Relaxed point defects in In4Sb3As (P-43m)

Each is one defect in a periodic cell, named by the atoms that it adds and removes. Nearby atoms may have rearranged, and its site needn't be the most stable one. Unless it was free, the lattice is the bulk crystal's, which may come from another functional.

One As vacancy (As11In48Sb36, charge +1), relaxed in r2SCAN+rVV10:
95
Lattice="6.413 12.8261 6.413 6.413 6.413 -12.8261 -6.413 12.8261 -6.413" pbc="T T T"
Sb 3.205 12.836 -16.027
Sb 0.099 15.983 -15.98
In 1.597 17.764 -14.373
Sb 3.232 16.035 -12.862
Sb 3.159 9.701 -12.757
As -0.041 12.85 -12.773
As 0.005 19.242 -12.826
Sb 3.211 22.435 -12.842
In 1.597 14.384 -11.289
In -1.513 17.683 -11.266
In 4.872 17.69 -11.288
In 1.55 20.796 -11.285
In 4.86 24.119 -11.304
In 4.972 11.255 -11.23
Sb 6.571 9.393 -9.852
Sb 3.172 6.479 -9.577
Sb 0.04 9.626 -9.619
Sb 3.234 12.793 -9.634
Sb 6.423 16.029 -9.628
Sb 0.086 16.063 -9.609
Sb 3.209 19.239 -9.631
Sb 0.01 22.444 -9.621
Sb 6.412 22.464 -9.629
Sb 3.203 25.66 -9.639
Sb -3.221 12.813 -9.543
In 7.982 11.176 -8.091
In 4.967 8.008 -8.008
In -1.508 14.424 -8.004
In 4.866 14.372 -7.983
In 4.832 20.824 -7.99
In 1.544 24.124 -7.974
In 7.902 24.165 -7.951
In 1.557 11.303 -7.94
In 7.9 17.733 -7.948
In 1.566 17.756 -7.906
In 4.849 27.194 -7.947
Sb 3.245 9.599 -6.455
Sb -3.211 9.691 -6.45
As 6.404 12.733 -6.511
Sb 9.556 15.97 -6.497
Sb 3.215 3.221 -6.406
As -0.012 6.448 -6.434
As -0.021 12.815 -6.412
Sb -3.202 15.963 -6.378
Sb 3.208 16.017 -6.418
As 6.347 19.249 -6.423
Sb 3.193 22.468 -6.408
As 0.016 19.298 -6.338
In -4.927 13.943 -5.304
In 1.608 7.937 -4.886
In 4.871 11.259 -4.883
In 7.903 14.291 -4.926
In 1.545 14.351 -4.885
In -1.543 17.681 -4.863
In 4.836 17.681 -4.858
In 7.914 20.759 -4.909
In -1.519 11.232 -4.816
In 1.544 20.901 -4.76
In 4.836 24.09 -4.815
In 10.919 17.3 -4.504
Sb 0.112 3.279 -3.265
Sb -3.219 12.856 -3.28
Sb 3.24 6.396 -3.189
Sb 0.088 9.594 -3.198
Sb 3.226 12.82 -3.225
Sb 0.027 16.029 -3.219
Sb 6.42 16.012 -3.239
Sb 3.198 19.248 -3.194
Sb -3.175 19.253 -3.214
Sb 0.164 22.674 -2.962
In -1.511 7.965 -1.572
In -1.561 14.393 -1.599
In 4.869 14.375 -1.56
In -1.467 20.825 -1.606
In 4.856 20.83 -1.579
In 1.609 4.878 -1.473
In 4.887 7.967 -1.537
In 1.6 11.285 -1.527
In 1.548 17.691 -1.54
In 7.926 17.679 -1.538
In 1.488 24.546 -1.104
As 0.019 6.422 0.011
Sb 3.264 9.634 0.036
As -0.028 12.814 -0.047
As 6.419 12.833 -0.003
Sb 3.217 16.029 -0.002
As 0.003 19.247 -0.008
In 1.577 7.975 1.541
In 8.013 14.323 1.534
In 1.486 14.384 1.482
In 4.866 17.726 1.525
In 1.602 20.791 1.481
In 4.979 11.239 1.594
Sb 3.141 12.765 3.119
In 4.446 14.816 4.418

One As vacancy (As5In24Sb18, charge +3), relaxed in HSE06:
47
Lattice="6.413 -6.413 6.413 6.413 -6.413 -6.413 6.413 12.8261 0" pbc="T T T"
In 8.419 -4.419 -4.413
In 10.821 4.423 -4.411
Sb 9.703 -6.485 -3.153
Sb 9.622 0 -3.219
Sb 6.423 3.207 -3.209
Sb 9.54 6.49 -3.15
Sb 6.36 -3.133 -3.143
Sb 12.885 3.137 -3.147
In 7.925 -7.92 -1.527
In 4.908 -4.902 -1.522
In 11.312 -4.853 -1.525
In 7.994 -1.507 -1.522
In 14.305 -1.547 -1.533
In 4.945 1.542 -1.531
In 11.256 1.509 -1.525
In 7.938 4.85 -1.525
Sb 15.972 -3.26 -0.064
Sb 3.272 3.256 -0.066
As 6.418 -6.412 0.017
As 12.86 -6.397 -0.013
Sb 9.619 -3.217 -0.016
As 12.762 -0.06 0.004
As 6.485 0.058 0.008
Sb 9.632 3.217 -0.016
As 6.389 6.392 -0.011
Sb 3.279 -3.253 0.065
Sb 15.964 3.253 0.06
In 11.338 -7.928 1.479
In 7.972 -4.868 1.507
In 4.951 -1.484 1.485
In 14.295 1.483 1.479
In 11.277 4.871 1.509
In 7.907 7.923 1.485
In 14.361 -4.883 1.57
In 11.241 -1.594 1.581
In 8.006 1.599 1.58
In 4.879 4.881 1.569
Sb 9.71 -6.348 3.141
Sb 6.493 -3.144 3.15
Sb 12.756 3.143 3.148
Sb 9.541 6.347 3.144
Sb 9.625 0.005 3.201
Sb 6.407 3.205 3.202
In 8.434 -8.419 4.39
In 10.815 8.42 4.391
In 7.976 -1.495 4.877
In 11.277 1.498 4.882

One As vacancy (As5In24Sb18, charge +1), relaxed in HSE06:
47
Lattice="6.413 -6.413 6.413 6.413 -6.413 -6.413 6.413 12.8261 0" pbc="T T T"
In 8.028 -5.308 -5.316
In 10.826 4.436 -4.414
Sb 6.609 -3.462 -3.437
Sb 9.66 -6.428 -3.265
Sb 9.612 -0.004 -3.223
Sb 6.488 3.222 -3.217
Sb 12.914 3.155 -3.167
Sb 9.54 6.505 -3.132
In 7.931 -7.828 -1.559
In 4.934 -4.784 -1.615
In 11.275 -4.846 -1.585
In 7.985 -1.654 -1.634
In 4.918 1.582 -1.606
In 14.321 -1.479 -1.488
In 11.255 1.539 -1.539
In 7.947 4.88 -1.476
In 1.606 -1.118 -1.123
Sb 15.966 -3.262 -0.064
As 6.437 -0.051 -0.08
Sb 9.528 -9.507 0.045
As 12.766 -6.45 -0.004
Sb 3.261 -3.161 -0.027
Sb 9.634 -3.233 0.005
Sb 3.256 3.157 0.002
Sb 9.654 3.223 0.033
As 6.332 6.408 -0.006
As 12.774 6.45 0.012
As 12.779 0.042 0.077
In 7.959 7.967 1.408
In 8.037 -4.959 1.536
In 14.328 -4.924 1.515
In 7.975 1.5 1.495
In 11.355 -8.057 1.636
In 4.95 -1.582 1.562
In 11.261 -1.577 1.599
In 14.303 1.648 1.609
In 4.86 4.816 1.606
In 11.342 4.833 1.613
Sb 9.538 6.387 3.138
Sb 9.677 -6.457 3.242
Sb 6.583 -3.191 3.195
Sb 9.625 0.02 3.218
Sb 6.477 3.196 3.212
Sb 12.965 3.441 3.432
In 4.432 -4.39 4.417
In 11.333 1.604 4.793
In 8.035 -1.518 4.96

One As vacancy (As5In24Sb18, atomic moments summing to 0.5 μB), loosely relaxed in HSE06:
47
Lattice="6.413 -6.413 6.413 6.413 -6.413 -6.413 6.413 12.8261 0" pbc="T T T"
In 7.624 -5.296 -5.633
In 10.821 4.46 -4.443
Sb 9.47 -6.273 -3.424
Sb 6.59 -3.412 -3.45
Sb 9.583 0.023 -3.219
Sb 6.452 3.226 -3.214
Sb 12.911 3.179 -3.174
Sb 9.548 6.537 -3.148
In 8.01 -7.832 -1.602
In 11.213 -4.872 -1.629
In 5.006 -4.819 -1.608
In 7.949 -1.628 -1.634
In 14.385 -1.464 -1.583
In 4.896 1.611 -1.535
In 11.263 1.554 -1.532
In 7.951 4.892 -1.507
In 11.486 -11.212 -1.289
In 1.707 -1.336 -1.319
As 12.751 -6.466 -0.06
Sb 15.945 -3.272 -0.069
Sb 9.595 -9.54 -0.021
Sb 3.312 -3.239 0.001
Sb 9.615 -3.214 -0.014
As 6.402 -0.061 -0.037
As 12.821 0.028 0.028
Sb 3.154 3.144 0.029
Sb 9.645 3.247 0.032
As 12.823 6.406 0.016
As 6.384 6.4 0.052
In 14.276 -4.926 1.496
In 7.954 1.524 1.49
In 14.331 1.679 1.547
In 8.033 7.939 1.529
In 11.298 -8.036 1.625
In 7.963 -4.864 1.555
In 11.271 -1.553 1.557
In 4.843 -1.547 1.641
In 4.811 4.813 1.598
In 11.28 4.897 1.646
Sb 9.684 -6.364 3.204
Sb 6.465 -3.189 3.246
Sb 9.656 0.056 3.195
Sb 6.446 3.203 3.205
Sb 9.743 6.539 3.338
Sb 12.921 3.377 3.366
In 8.047 -1.528 4.864
In 11.355 1.58 4.853

One As vacancy (As5In24Sb18, charge -1), relaxed in HSE06:
47
Lattice="6.413 -6.413 6.413 6.413 -6.413 -6.413 6.413 12.8261 0" pbc="T T T"
In 8.094 -5.371 -5.343
In 11.131 5.331 -5.283
Sb 6.604 -3.485 -3.467
Sb 12.655 3.477 -3.454
Sb 9.665 -6.466 -3.22
Sb 9.614 0.002 -3.211
Sb 9.563 6.487 -3.205
In 4.95 -4.857 -1.632
In 7.959 -1.674 -1.648
In 14.316 -1.535 -1.585
In 4.926 1.545 -1.578
In 11.276 1.676 -1.645
In 14.305 4.869 -1.63
In 11.258 -4.882 -1.534
In 7.977 4.89 -1.532
In 1.715 -1.186 -1.146
In 17.549 1.156 -1.097
As 12.827 -6.46 -0.009
As 6.414 -6.412 0.012
Sb 3.318 -3.232 -0.007
Sb 9.597 -3.233 0.041
Sb 15.974 -3.168 -0.014
As 6.415 -0.13 -0.006
As 12.82 0.13 -0.008
Sb 3.257 3.166 -0.01
Sb 9.64 3.241 0.041
Sb 15.938 3.23 -0.019
As 6.406 6.457 0
In 14.363 -4.87 1.533
In 11.281 -1.488 1.511
In 7.957 1.495 1.504
In 4.865 4.867 1.542
In 11.325 -8.101 1.556
In 7.962 -4.911 1.642
In 11.269 4.925 1.643
In 7.919 8.097 1.553
In 4.945 -1.73 1.709
In 14.293 1.737 1.689
Sb 9.716 -6.472 3.204
Sb 12.854 -3.17 3.184
Sb 9.619 0.005 3.223
Sb 6.385 3.175 3.184
Sb 9.538 6.491 3.222
Sb 6.346 -3.495 3.484
Sb 12.883 3.486 3.468
In 7.972 -1.629 4.856
In 11.269 1.629 4.865

One As vacancy (As5In24Sb18, charge -3), relaxed in HSE06:
47
Lattice="6.413 -6.413 6.413 6.413 -6.413 -6.413 6.413 12.8261 0" pbc="T T T"
In 7.722 -5.058 -5.514
In 11.526 5.053 -5.507
Sb 9.475 -6.318 -3.398
Sb 6.526 -3.321 -3.369
Sb 12.736 3.318 -3.376
Sb 9.775 6.313 -3.392
Sb 12.815 -3.205 -3.213
Sb 9.623 0.003 -3.183
Sb 6.431 3.205 -3.215
In 4.919 -4.899 -1.659
In 14.336 4.897 -1.659
In 11.187 -4.913 -1.624
In 7.931 -1.613 -1.583
In 14.425 -1.558 -1.567
In 4.82 1.563 -1.569
In 11.321 1.62 -1.586
In 8.058 4.912 -1.623
In 11.495 -11.449 -0.903
In 7.744 11.454 -0.902
As 12.735 -6.454 -0.015
As 6.418 -6.414 0.007
Sb 3.295 -3.278 -0.038
Sb 9.58 -3.261 0.027
Sb 15.999 -3.273 0.002
As 6.384 -0.038 -0.004
As 12.86 0.04 -0.004
Sb 3.249 3.273 0.006
Sb 9.666 3.258 0.028
Sb 15.953 3.279 -0.024
As 6.508 6.455 -0.016
In 14.328 -4.92 1.524
In 11.292 -1.555 1.497
In 7.954 1.554 1.5
In 4.919 4.923 1.528
In 4.841 -1.618 1.631
In 14.402 1.614 1.638
In 8.066 7.989 1.638
In 11.187 -7.988 1.652
In 7.933 -4.899 1.676
In 11.308 4.904 1.674
Sb 9.623 -0.002 3.161
Sb 9.487 -6.524 3.399
Sb 6.309 -3.319 3.373
Sb 12.931 3.319 3.369
Sb 9.756 6.528 3.399
In 7.956 -1.567 4.831
In 11.288 1.567 4.827

One As vacancy (As5In24Sb18, charge -2, atomic moments summing to 0.5 μB), relaxed in HSE06:
47
Lattice="6.413 -6.413 6.413 6.413 -6.413 -6.413 6.413 12.8261 0" pbc="T T T"
In 7.907 -5.184 -5.384
In 11.362 5.2 -5.406
Sb 6.548 -3.389 -3.405
Sb 12.71 3.399 -3.412
Sb 9.584 -6.39 -3.305
Sb 9.68 6.386 -3.308
Sb 9.629 0.003 -3.195
Sb 6.434 3.219 -3.217
In 4.924 -4.885 -1.638
In 11.236 -4.893 -1.576
In 7.953 -1.641 -1.61
In 14.378 -1.533 -1.573
In 4.869 1.54 -1.581
In 11.306 1.653 -1.61
In 8.017 4.902 -1.579
In 14.327 4.892 -1.637
In 1.479 -1.252 -0.972
In 17.75 1.272 -0.996
As 12.791 -6.45 -0.005
As 6.418 -6.408 0.014
Sb 3.3 -3.249 -0.027
Sb 9.597 -3.247 0.036
Sb 15.995 -3.214 -0.009
As 6.403 -0.082 -0.003
As 12.847 0.093 0.001
Sb 3.26 3.222 -0.011
Sb 9.654 3.254 0.034
Sb 15.949 3.258 -0.018
As 6.459 6.46 -0.012
In 14.358 -4.886 1.536
In 11.296 -1.521 1.503
In 7.957 1.528 1.502
In 4.899 4.895 1.534
In 11.251 -8.029 1.606
In 8 8.041 1.597
In 7.963 -4.91 1.663
In 4.897 -1.675 1.664
In 14.358 1.68 1.679
In 11.287 4.919 1.66
Sb 9.624 0.001 3.189
Sb 6.405 3.199 3.196
Sb 9.581 -6.52 3.325
Sb 9.658 6.523 3.319
Sb 6.341 -3.4 3.426
Sb 12.905 3.409 3.425
In 7.968 -1.59 4.846
In 11.278 1.6 4.841

One interstitial Sb atom (As6In24Sb19, charge -3), loosely relaxed in r2SCAN+rVV10:
49
Lattice="6.413 -6.413 6.413 6.413 -6.413 -6.413 6.413 12.8261 0" pbc="T T T"
In 7.956 -4.851 -4.858
In 11.138 4.812 -4.912
In 7.932 1.464 -4.789
Sb 12.857 3.253 -3.267
Sb 6.4 -3.184 -3.2
Sb 9.542 6.334 -3.211
Sb 9.676 0.068 -3.121
Sb 9.616 -6.404 -2.974
In 1.607 -1.598 -1.603
In 17.649 1.494 -1.555
In 4.836 1.575 -1.553
In 11.269 7.857 -1.625
In 11.325 -4.853 -1.466
In 14.33 -1.636 -1.536
In 7.998 -1.505 -1.539
In 11.339 1.652 -1.548
In 14.368 4.834 -1.455
In 7.925 4.851 -1.508
As 12.88 -6.418 -0.018
Sb 15.945 -3.329 0.013
Sb 9.645 -3.16 -0.023
As 19.052 -0.065 0.022
Sb 3.195 -0.007 -0.034
As 12.829 0.006 -0.031
As 6.606 0.068 0.045
Sb 15.996 3.101 -0.01
Sb 9.7 3.311 0.005
Sb 3.204 3.453 0.026
As 6.425 6.426 0.012
As 12.812 6.423 -0.019
Sb 9.647 9.367 0.007
In 11.298 -8.023 1.404
In 7.953 -4.833 1.45
In 11.285 -1.516 1.526
In 8.095 1.62 1.527
In 4.858 -1.566 1.591
In 14.347 1.51 1.575
In 4.855 4.998 1.557
In 11.296 4.967 1.581
In 7.973 7.868 1.562
Sb 9.656 -6.426 2.903
Sb 6.438 -3.227 3.229
Sb 12.81 -3.197 3.2
Sb 9.7 0.071 3.185
Sb 6.378 3.19 3.151
Sb 12.8 3.213 3.2
Sb 9.562 6.351 3.266
In 8.005 -1.444 4.805
In 11.303 1.551 4.907

One interstitial Sb atom (As6In24Sb19, charge -1), loosely relaxed in r2SCAN+rVV10:
49
Lattice="6.413 -6.413 6.413 6.413 -6.413 -6.413 6.413 12.8261 0" pbc="T T T"
Sb 7.127 -7.033 -5.361
In 11.263 -1.549 -4.76
In 8.014 -4.559 -4.595
In 11.21 4.747 -4.265
Sb 12.87 -3.222 -3.153
Sb 9.631 0.047 -3.144
Sb 6.476 3.123 -3.143
Sb 9.699 -6.279 -3.035
Sb 6.346 -3.08 -2.987
Sb 9.513 6.496 -2.996
Sb 12.868 2.964 -2.899
In 14.541 -1.557 -1.649
In 8.078 -8.014 -1.499
In 7.97 -1.434 -1.455
In 4.879 1.531 -1.476
In 11.428 -4.866 -1.387
In 4.858 -4.846 -1.357
In 7.898 4.844 -1.449
In 11.321 1.328 -1.309
Sb 9.791 -9.697 0.004
As 6.471 -6.466 0.02
Sb 9.668 -3.152 -0.005
Sb 3.107 -3.074 -0.047
Sb 16.252 -3.044 0.041
As 12.903 -0.29 0.034
Sb 3.229 3.248 0.025
Sb 9.655 3.191 0.005
As 6.315 6.394 0.029
As 12.998 -6.406 0.087
As 6.406 0.048 0.091
In 14.489 1.34 1.352
In 7.831 8.047 1.44
In 11.378 -7.944 1.549
In 7.958 -4.802 1.479
In 14.553 -4.751 1.506
In 4.756 -1.444 1.58
In 7.983 1.593 1.57
In 11.299 4.853 1.58
In 11.305 -1.641 1.689
Sb 12.889 2.954 2.918
Sb 9.556 6.531 3.004
Sb 9.721 -6.293 3.07
Sb 6.459 -3.074 3.104
Sb 9.664 0.055 3.213
In 14.46 4.756 4.351
In 4.923 -4.797 4.622
In 8.023 -1.504 4.846
In 11.344 1.597 4.852
As 12.162 5.665 5.25

One interstitial Sb atom (As6In24Sb19, charge +1), loosely relaxed in r2SCAN+rVV10:
49
Lattice="6.413 -6.413 6.413 6.413 -6.413 -6.413 6.413 12.8261 0" pbc="T T T"
In 8.087 -4.665 -4.642
In 11.344 4.792 -4.617
Sb 9.705 -6.394 -3.195
Sb 9.656 0.011 -3.233
Sb 9.635 6.423 -3.15
Sb 6.385 -3.117 -3.104
Sb 12.935 3.143 -3.058
Sb 6.414 3.278 -3.141
In 1.708 -1.615 -1.601
In 8.068 -7.918 -1.513
In 4.897 -4.883 -1.507
In 11.347 -4.857 -1.537
In 8.008 -1.491 -1.518
In 14.228 -1.524 -1.464
In 11.264 1.516 -1.517
In 4.882 1.569 -1.536
In 8.026 4.874 -1.492
As 16.862 -0.919 -0.874
Sb 9.676 -9.602 0.011
As 6.498 -6.396 -0.022
As 12.874 -6.388 0.023
Sb 16.129 -3.363 0.029
Sb 9.664 -3.199 -0.029
Sb 0.128 0.088 0.013
As 6.477 0.086 -0.01
Sb 3.264 3.233 0.045
Sb 9.687 3.215 0.014
As 6.468 6.41 -0.001
Sb 3.3 -3.212 0.052
As 12.769 0.02 0.082
In 11.335 -7.932 1.534
In 8.028 -4.858 1.526
In 4.944 -1.459 1.507
In 14.445 1.516 1.521
In 11.433 4.834 1.494
In 7.924 8.021 1.505
In 11.251 -1.564 1.581
In 8.035 1.576 1.557
In 4.936 4.893 1.555
In 14.297 -4.852 1.658
Sb 9.674 6.376 3.045
Sb 6.55 -3.078 3.118
Sb 9.689 -6.39 3.179
Sb 9.63 -0.003 3.223
Sb 6.453 3.204 3.197
Sb 12.918 3.181 3.198
In 4.849 -4.625 4.65
In 11.374 1.49 4.813
In 8.021 -1.516 4.935

One interstitial Sb atom (As6In24Sb19, charge -2, atomic moments summing to 0.5 μB), relaxed in r2SCAN+rVV10:
49
Lattice="6.413 -6.413 6.413 6.413 -6.413 -6.413 6.413 12.8261 0" pbc="T T T"
In 7.904 -4.79 -4.899
In 11.116 4.807 -4.901
In 11.273 -1.391 -4.843
Sb 12.83 3.223 -3.284
Sb 6.397 -3.181 -3.164
Sb 9.557 6.372 -3.218
Sb 9.615 -6.411 -3.135
Sb 9.648 0.066 -3.125
In 11.307 -4.85 -1.563
In 14.36 4.844 -1.555
In 11.298 7.836 -1.593
In 14.34 -1.631 -1.536
In 8.027 -1.53 -1.513
In 17.636 1.514 -1.521
In 11.322 1.639 -1.542
In 4.911 1.664 -1.495
In 7.947 4.871 -1.518
In 7.946 11.151 -1.532
Sb 3.197 0.005 -0.069
As 6.46 -6.414 -0.008
As 12.802 -6.418 -0.026
Sb 15.944 -3.335 0.006
Sb 9.655 -3.22 -0.008
As 19.043 -0.068 0.035
As 12.829 0.004 -0.037
As 6.622 0.062 0.043
Sb 15.991 3.178 -0.016
Sb 9.7 3.317 0.005
Sb 3.202 3.478 0.033
As 6.428 6.424 0.004
Sb 9.646 9.349 0.012
In 11.28 -8.002 1.488
In 7.971 -4.852 1.533
In 4.915 -1.617 1.517
In 11.288 -1.529 1.512
In 14.356 1.529 1.539
In 8.11 1.617 1.533
In 14.325 -4.966 1.586
In 11.31 4.969 1.571
In 7.973 7.846 1.574
Sb 9.652 -6.426 3.074
Sb 6.398 3.213 3.133
Sb 12.847 -3.18 3.18
Sb 9.69 0.04 3.183
Sb 12.781 3.187 3.181
Sb 6.432 -3.228 3.251
Sb 9.586 6.356 3.275
In 7.974 -1.433 4.821
In 11.292 1.533 4.9

One interstitial Sb atom (As6In24Sb19, atomic moments summing to 0.5 μB), loosely relaxed in r2SCAN+rVV10:
49
Lattice="6.413 -6.413 6.413 6.413 -6.413 -6.413 6.413 12.8261 0" pbc="T T T"
Sb 7.104 -7.01 -5.407
In 8.138 -4.568 -4.61
In 11.125 4.558 -4.379
Sb 12.881 -3.212 -3.162
Sb 9.665 0.034 -3.153
Sb 6.487 3.154 -3.152
Sb 6.382 -3.117 -3.05
Sb 9.606 6.484 -3.091
Sb 9.741 -6.3 -3.037
Sb 12.897 2.981 -2.933
In 14.483 -1.516 -1.615
In 8.052 -7.966 -1.51
In 7.991 -1.464 -1.491
In 4.914 1.55 -1.488
In 7.969 4.869 -1.499
In 4.917 -4.875 -1.414
In 11.437 -4.843 -1.393
In 11.323 1.367 -1.328
Sb 9.734 -9.654 -0.004
As 6.469 -6.461 0.043
Sb 9.671 -3.162 -0.002
Sb 16.117 -3.167 -0.002
Sb 3.203 -3.145 -0.006
Sb 9.665 3.206 0.008
Sb 3.268 3.274 -0.004
As 6.354 6.389 -0.014
As 12.934 -6.433 0.1
As 12.89 -0.212 0.077
As 6.432 0.042 0.056
In 14.461 1.429 1.413
In 7.842 8.02 1.428
In 7.979 -4.814 1.492
In 14.481 -4.835 1.546
In 11.317 -7.955 1.583
In 4.821 -1.44 1.58
In 7.986 1.594 1.554
In 4.888 4.872 1.628
In 11.281 4.867 1.594
In 11.294 -1.629 1.682
Sb 12.879 3.048 3.032
Sb 9.533 6.528 3.033
Sb 9.685 -6.302 3.148
Sb 6.486 -3.081 3.113
Sb 9.641 0.044 3.204
In 8.071 -8.062 4.552
In 4.868 -4.732 4.608
In 11.322 1.559 4.845
In 8.005 -1.495 4.869
As 12.022 5.706 5.311

One interstitial Sb atom (As6In24Sb19, charge +2, atomic moments summing to 0.5 μB), relaxed in r2SCAN+rVV10:
49
Lattice="6.413 -6.413 6.413 6.413 -6.413 -6.413 6.413 12.8261 0" pbc="T T T"
In 7.709 -5.075 -5.064
In 11.226 4.786 -4.871
In 7.994 1.536 -4.781
Sb 9.618 -3.202 -3.258
Sb 9.579 -6.334 -3.182
Sb 6.446 -3.261 -3.167
Sb 12.785 -3.16 -3.179
Sb 9.67 -0.07 -3.178
Sb 12.829 3.209 -3.199
Sb 9.683 6.456 -3.247
In 8.028 4.876 -1.643
In 14.355 -1.527 -1.487
In 11.337 1.518 -1.509
In 4.862 1.562 -1.515
In 14.33 4.902 -1.515
In 11.295 7.924 -1.475
In 11.519 -5.072 -1.388
In 7.729 -1.347 -1.393
As 6.583 6.582 -0.177
Sb 9.639 -9.605 -0.053
Sb 9.623 -3.212 -0.123
Sb 16.001 -3.276 -0.019
Sb 3.243 -3.135 -0.021
As 12.861 0.015 0.05
Sb 9.602 3.184 -0.047
Sb 3.211 3.204 0.096
As 12.799 6.388 0.054
As 12.944 -6.563 0.193
As 6.303 0.139 0.194
In 5.116 5.081 1.347
In 7.955 -4.86 1.494
In 11.286 -1.554 1.489
In 14.419 1.58 1.535
In 11.23 4.832 1.539
In 8.017 8.043 1.543
In 11.247 -8.03 1.622
In 4.838 -1.54 1.636
In 7.996 1.606 1.624
Sb 12.825 3.205 3.141
Sb 9.629 -6.357 3.199
Sb 6.444 -3.219 3.218
Sb 12.795 -3.201 3.212
Sb 9.62 -0.059 3.203
Sb 9.555 6.371 3.168
In 11.267 1.576 4.778
In 14.392 4.836 4.772
In 11.215 7.941 4.775
In 7.977 -1.573 4.897
As 12.667 6.24 6.238

One interstitial Sb atom (As12In48Sb37, charge +3), relaxed in r2SCAN+rVV10:
97
Lattice="6.413 12.8261 6.413 6.413 6.413 -12.8261 -6.413 12.8261 -6.413" pbc="T T T"
In 1.329 20.568 -17.891
Sb 3.21 12.813 -16.016
Sb 0.013 16.044 -16.016
Sb 3.195 19.298 -16.017
Sb 3.209 25.567 -16.019
In 4.843 14.385 -14.376
In 1.516 17.701 -14.325
In 4.889 27.174 -14.331
In 5.069 20.565 -14.155
Sb 3.214 22.454 -12.886
Sb 3.206 9.619 -12.8
As 0.014 12.838 -12.814
As 6.384 12.837 -12.829
Sb 3.203 16.038 -12.815
As -0.025 19.216 -12.789
As 6.439 25.676 -12.78
As 6.568 19.082 -12.657
In 4.871 11.299 -11.283
In 7.936 14.336 -11.286
In 1.544 14.374 -11.267
In -1.578 17.662 -11.265
In 1.524 20.77 -11.298
In 4.893 24.136 -11.274
In 4.866 17.613 -11.213
In 8.006 20.83 -11.215
In 7.987 27.221 -11.237
Sb 3.212 6.424 -9.618
Sb 6.482 9.621 -9.599
Sb -3.217 12.841 -9.6
Sb 3.206 12.811 -9.602
Sb -0.016 16.021 -9.599
Sb 6.437 15.974 -9.565
Sb 9.61 19.206 -9.609
Sb 3.254 19.274 -9.65
Sb 6.405 22.45 -9.602
Sb 3.213 25.647 -9.614
In 1.542 11.255 -7.966
In 1.602 17.689 -8.049
In 11.219 20.826 -8.007
In 4.879 27.199 -7.952
In 4.872 7.929 -7.928
In -1.531 14.346 -7.933
In 4.767 14.43 -7.942
In 7.939 17.702 -7.936
In 4.873 20.802 -7.934
In 1.551 24.124 -7.944
In 7.96 24.118 -7.943
In 7.739 11.495 -7.725
As 12.665 19.076 -6.564
As 0.168 19.404 -6.584
As -0.005 6.427 -6.391
Sb -3.204 9.633 -6.385
Sb 3.209 9.607 -6.412
As 0.012 12.803 -6.413
Sb 9.58 15.986 -6.43
Sb 3.156 16.08 -6.364
As 6.409 19.246 -6.391
Sb 3.245 22.494 -6.406
Sb 3.203 28.847 -6.422
Sb -3.204 16.039 -6.327
As 6.239 12.987 -6.229
In -1.321 17.915 -5.079
In 1.537 7.965 -4.856
In -1.528 11.294 -4.868
In 1.513 14.358 -4.875
In 1.619 20.851 -4.855
In 4.768 11.277 -4.802
In 7.959 14.438 -4.768
In 11.212 17.621 -4.841
In 4.865 17.717 -4.844
In 7.949 20.799 -4.849
In 4.888 24.146 -4.844
Sb 0.011 3.207 -3.196
Sb 3.196 6.394 -3.194
Sb -0.01 9.623 -3.192
Sb 6.442 9.665 -3.241
Sb -3.204 16.033 -3.203
Sb -0.075 16.043 -3.186
Sb 6.397 16.082 -3.15
Sb 3.19 19.239 -3.186
Sb -0.04 22.399 -3.23
Sb 6.392 22.438 -3.194
Sb 3.159 12.856 -3.149
In 4.856 8.016 -1.64
In 1.562 24.03 -1.607
In 1.514 4.891 -1.522
In 1.595 11.199 -1.533
In 4.87 14.386 -1.526
In 1.537 17.728 -1.502
In 7.967 17.731 -1.513
In 4.857 20.791 -1.524
Sb 3.242 9.56 0.038
As 6.414 12.83 0.009
Sb 3.205 16.037 0.008
In 4.869 11.291 1.541
In 7.96 14.382 1.546
In 4.87 17.707 1.556

One interstitial Sb atom (As6In24Sb19, charge +3), relaxed in HSE06:
49
Lattice="6.413 -6.413 6.413 6.413 -6.413 -6.413 6.413 12.8261 0" pbc="T T T"
In 7.743 -5.082 -5.064
In 11.224 4.796 -4.868
In 7.997 1.542 -4.8
Sb 9.594 -6.325 -3.165
Sb 6.491 -3.24 -3.169
Sb 9.62 -3.204 -3.213
Sb 12.741 -3.183 -3.175
Sb 9.657 -0.081 -3.163
Sb 12.827 3.206 -3.213
Sb 9.681 6.459 -3.245
In 8.031 4.876 -1.639
In 14.349 -1.524 -1.499
In 11.338 1.53 -1.502
In 4.852 1.577 -1.547
In 14.325 4.886 -1.51
In 11.301 7.926 -1.487
In 11.479 -5.064 -1.343
In 7.774 -1.359 -1.348
As 6.563 6.569 -0.169
Sb 9.625 -3.213 -0.079
Sb 9.646 -9.603 -0.043
Sb 16.001 -3.262 -0.026
Sb 3.239 -3.149 -0.027
As 12.862 0.019 0.043
Sb 9.597 3.189 -0.04
As 12.799 6.388 0.045
Sb 3.209 3.201 0.107
As 12.958 -6.558 0.157
As 6.292 0.135 0.152
In 5.084 5.081 1.345
In 7.942 -4.881 1.517
In 11.301 -1.533 1.511
In 14.422 1.586 1.539
In 11.231 4.83 1.54
In 8.016 8.031 1.545
In 11.26 -8.017 1.601
In 4.837 -1.544 1.61
In 7.985 1.595 1.597
Sb 12.823 3.206 3.14
Sb 9.634 -6.378 3.198
Sb 6.428 -3.217 3.209
Sb 12.812 -3.2 3.206
Sb 9.611 -0.04 3.197
Sb 9.558 6.367 3.168
In 11.259 1.587 4.774
In 14.393 4.825 4.771
In 11.211 7.944 4.776
In 7.986 -1.587 4.868
As 12.68 6.255 6.246
